Relaxed structures from a DFT study of one Sc atom on free-standing monolayer h-BN with a four-atom hole (one B and its three neighbours)

They can include metastable forms and reference structures, such as a clean host or a free molecule. Learned potentials proposed many of the starting structures, and made any amorphous part.

A slab (B35N33Sc, net moment 1 μB), relaxed in r2SCAN+rVV10:
69
Lattice="14.9964 0 0 -7.4982 12.9873 0 0 0 14" pbc="T T F"
N 2.272 1.312 7.01
N 12.762 1.29 7.009
N 4.93 1.428 7.01
N 7.502 1.444 7.009
N 10.077 1.422 7.009
B 3.619 2.09 7.011
B 11.389 2.079 7.011
B -1.008 2.171 7.008
B 1.013 2.165 7.006
B 6.219 2.154 7.012
B 8.788 2.15 7.012
N 11.304 3.547 7.013
N -1.213 3.604 7.004
N 1.214 3.599 7.001
N 3.701 3.557 7.01
N 6.238 3.602 7.017
N 8.766 3.599 7.018
B -2.47 4.308 7.006
B 2.473 4.308 7.002
B 4.974 4.31 7.012
B 7.501 4.331 7.018
B 10.028 4.304 7.016
B 0 4.362 6.998
N -2.498 5.761 7
N -0.001 5.79 6.99
N 2.496 5.761 6.995
N 5.001 5.776 7.009
N 7.499 5.793 7.018
N 9.997 5.772 7.014
B -3.749 6.495 7.005
B -1.255 6.496 6.991
B 1.251 6.495 6.988
B 3.747 6.496 6.998
B 6.255 6.536 7.012
B 8.741 6.534 7.016
N -3.759 7.944 7
N -1.254 7.935 6.985
N 1.246 7.933 6.981
N 3.753 7.944 6.992
N 6.269 8.017 7.009
N 8.723 8.017 7.013
B -5.003 8.696 7.006
B -2.501 8.654 6.991
B -0.004 8.657 6.981
B 2.492 8.651 6.984
B 4.997 8.7 6.999
B 7.494 8.824 7.011
N -4.984 10.136 7.004
N -2.486 10.093 6.99
N -0.006 10.101 6.981
N 2.471 10.086 6.983
N 4.972 10.134 6.996
N 7.498 10.408 7.009
B -3.721 10.808 6.998
B -1.248 10.824 6.988
B 1.24 10.821 6.984
B 3.708 10.8 6.99
B -6.123 11.03 7.008
B 6.093 11.063 7.003
N -3.775 12.24 7.001
N 3.764 12.227 6.996
N -1.262 12.27 6.995
N 1.257 12.267 6.992
B 5.128 12.733 7.003
B -5.117 12.783 7.006
B -2.531 12.976 7.002
B 0 12.985 6.999
B 2.534 12.966 6.999
Sc 7.435 12.951 7.019

A slab (B35N33Sc, net moment 1 μB), relaxed in r2SCAN+rVV10:
69
Lattice="14.9964 0 0 -7.4982 12.9873 0 0 0 14" pbc="T T F"
Sc -0.001 0.071 7.041
N 2.233 1.288 7.02
N 12.761 1.288 7.02
N 4.917 1.423 7.018
N 7.497 1.442 7.018
N 10.077 1.423 7.02
B 3.603 2.083 7.024
B 6.21 2.149 7.024
B 8.784 2.149 7.024
B 11.391 2.083 7.023
B -0.965 2.178 7.019
B 0.962 2.178 7.022
N 3.69 3.548 7.027
N 11.304 3.548 7.022
N -1.209 3.613 7.013
N 1.207 3.613 7.017
N 6.231 3.595 7.033
N 8.763 3.595 7.031
B -2.464 4.309 7.01
B 2.462 4.309 7.017
B 4.965 4.301 7.029
B 7.497 4.324 7.032
B 10.03 4.301 7.024
B -0.001 4.375 7.007
N -2.497 5.764 6.993
N -0.001 5.803 6.989
N 2.494 5.764 7.004
N 4.996 5.767 7.024
N 7.497 5.783 7.03
N 9.998 5.767 7.015
B -3.748 6.493 6.995
B -1.254 6.502 6.98
B 1.252 6.502 6.987
B 3.745 6.493 7.008
B 6.252 6.524 7.024
B 8.742 6.524 7.019
N -3.759 7.944 6.979
N -1.253 7.941 6.962
N 1.251 7.941 6.971
N 3.757 7.944 6.996
N 6.268 8.002 7.018
N 8.726 8.002 7.011
B -5.006 8.69 6.99
B -2.5 8.655 6.964
B -0.001 8.661 6.961
B 2.498 8.655 6.979
B 5.003 8.69 7.004
B 7.497 8.806 7.015
N -4.991 10.135 6.984
N -2.486 10.092 6.96
N -0.001 10.105 6.959
N 2.483 10.092 6.976
N 4.988 10.135 6.999
N 7.497 10.362 7.011
B -3.723 10.805 6.976
B -1.247 10.825 6.965
B 1.245 10.825 6.973
B 3.72 10.805 6.991
B -6.131 11.026 7.001
B 6.129 11.026 7.008
N -3.772 12.234 6.99
N 3.77 12.234 7
N -1.262 12.269 6.983
N 1.259 12.269 6.988
B -5.115 12.774 7.007
B 5.113 12.774 7.012
B -2.535 12.971 6.997
B -0.001 12.985 6.996
B 2.532 12.971 7.003
